Relaxed structures from a DFT study of a free-standing (112) film of 7 cation layers cut from tetragonal (P42/nmc) HfO2; indexed on a 3.6 × 3.6 × 5.2 Å cell, bare

They can include metastable forms, forms that only their symmetry keeps from distorting, and reference structures, such as a clean host or a free molecule. Many lattices were held, and may come from another functional. Learned potentials proposed many of the starting structures, and made any amorphous part.

A film (14 Hf and 28 O atoms), relaxed in r2SCAN+rVV10:
42
Lattice="5.0421 0 0 0 7.2123 0 0 0 25.8" pbc="T T F"
O 3.029 5.732 6.978
O 0.629 1.389 7.279
Hf 2.107 0.175 7.803
O 3.058 2.281 7.794
Hf 2.177 4.173 7.835
O 0.802 5.81 7.952
Hf 4.71 1.918 8.939
O 0.636 3.671 9.155
O 3.565 0.081 9.312
O 3.156 4.517 9.518
O 1.07 0.451 9.747
Hf 4.874 5.67 9.683
O 3.67 2.227 10.787
Hf 2.565 0.592 11.236
O 1.028 5.361 11.27
Hf 2.551 3.966 11.455
O 3.638 5.952 11.586
O 1.357 2.36 11.693
O 1.351 0.23 12.943
O 3.829 3.677 13.037
O 3.843 0.748 13.108
Hf 0.041 5.853 13.157
Hf 0.217 2.212 13.347
O 1.269 4.22 13.54
O 3.48 5.719 14.467
Hf 2.619 0.373 14.737
Hf 2.765 3.867 14.941
O 1.492 2.102 14.954
O 4.011 2.244 15.241
O 0.88 6.467 15.154
O 3.428 0.001 16.609
O 1.43 4.199 16.571
O 3.925 4.336 16.757
Hf 0.119 6.017 16.992
Hf 0.13 2.565 17.082
O 0.909 0.75 17.383
O 3.513 2.243 18.314
Hf 2.57 4.239 18.345
Hf 2.661 0.347 18.365
O 1.397 5.889 18.565
O 1.03 3.099 18.819
O 3.833 5.99 18.822

A film (14 Hf and 28 O atoms), relaxed in r2SCAN+rVV10:
42
Lattice="5.0421 0 0 0 7.2123 0 0 0 26.2" pbc="T T F"
O 3.157 5.739 7.007
O 0.711 1.389 7.274
Hf 2.202 0.191 7.798
O 3.14 2.279 7.811
Hf 2.273 4.18 7.83
O 0.906 5.824 7.922
Hf 4.808 1.921 8.94
O 0.688 3.688 9.081
O 3.66 0.099 9.31
O 3.225 4.501 9.531
Hf 4.944 5.661 9.632
O 1.176 0.456 9.727
O 3.851 2.229 10.874
Hf 2.668 0.605 11.215
O 1.078 5.329 11.21
Hf 2.648 4.003 11.498
O 1.473 2.366 11.628
O 3.705 5.968 11.577
O 1.475 0.192 12.875
O 3.979 0.703 13.144
O 3.95 3.772 13.072
Hf 0.132 5.853 13.113
Hf 0.262 2.25 13.219
O 1.442 4.28 13.435
Hf 2.696 0.431 14.728
O 1.587 2.109 14.706
O 3.737 5.722 14.667
Hf 2.739 3.883 15.019
O 1.097 6.384 15.063
O 4.025 2.291 15.287
O 1.25 4.048 16.534
O 3.29 0.012 16.699
Hf 5.004 6.04 16.652
O 3.729 4.378 16.921
O 0.742 0.793 17.205
Hf 4.893 2.572 17.297
O 0.992 5.879 18.347
Hf 2.354 0.314 18.412
O 3.217 2.217 18.419
Hf 2.28 4.294 18.438
O 0.786 3.1 18.968
O 3.273 5.965 19.193

A film (14 Hf and 28 O atoms), relaxed in r2SCAN+rVV10:
42
Lattice="5.0421 0 0 0 7.2123 0 0 0 26.3" pbc="T T F"
O 2.098 2.139 6.996
O 4.546 5.019 7.274
Hf 2.976 0.574 7.813
Hf 3.052 3.813 7.785
O 2.104 5.894 7.766
O 4.349 2.218 7.896
Hf 0.462 5.543 8.94
O 4.515 0.078 9.13
O 1.609 3.708 9.286
O 1.981 0.876 9.498
Hf 0.302 2.086 9.599
O 4.091 4.089 9.715
O 1.479 5.789 10.835
O 4.085 1.825 11.143
Hf 2.648 4.183 11.262
Hf 2.63 0.343 11.426
O 1.508 2.409 11.527
O 3.819 5.941 11.653
O 1.271 0.223 12.933
Hf 0.091 2.273 12.998
O 3.775 3.768 13.045
O 1.29 4.356 13.254
Hf 4.972 5.849 13.302
O 3.792 0.688 13.367
O 1.244 2.183 14.647
O 3.556 5.714 14.773
Hf 2.433 0.568 14.874
Hf 2.414 3.941 15.039
O 0.979 6.296 15.157
O 3.584 2.335 15.465
O 0.972 4.034 16.586
Hf 4.761 6.036 16.7
O 3.083 0.036 16.802
O 3.453 4.415 17.014
O 0.549 0.833 17.169
Hf 4.6 2.58 17.36
O 0.713 5.905 18.404
Hf 2.086 0.337 18.487
O 2.959 2.229 18.534
Hf 2.01 4.31 18.516
O 0.516 3.104 19.026
O 2.965 5.985 19.304
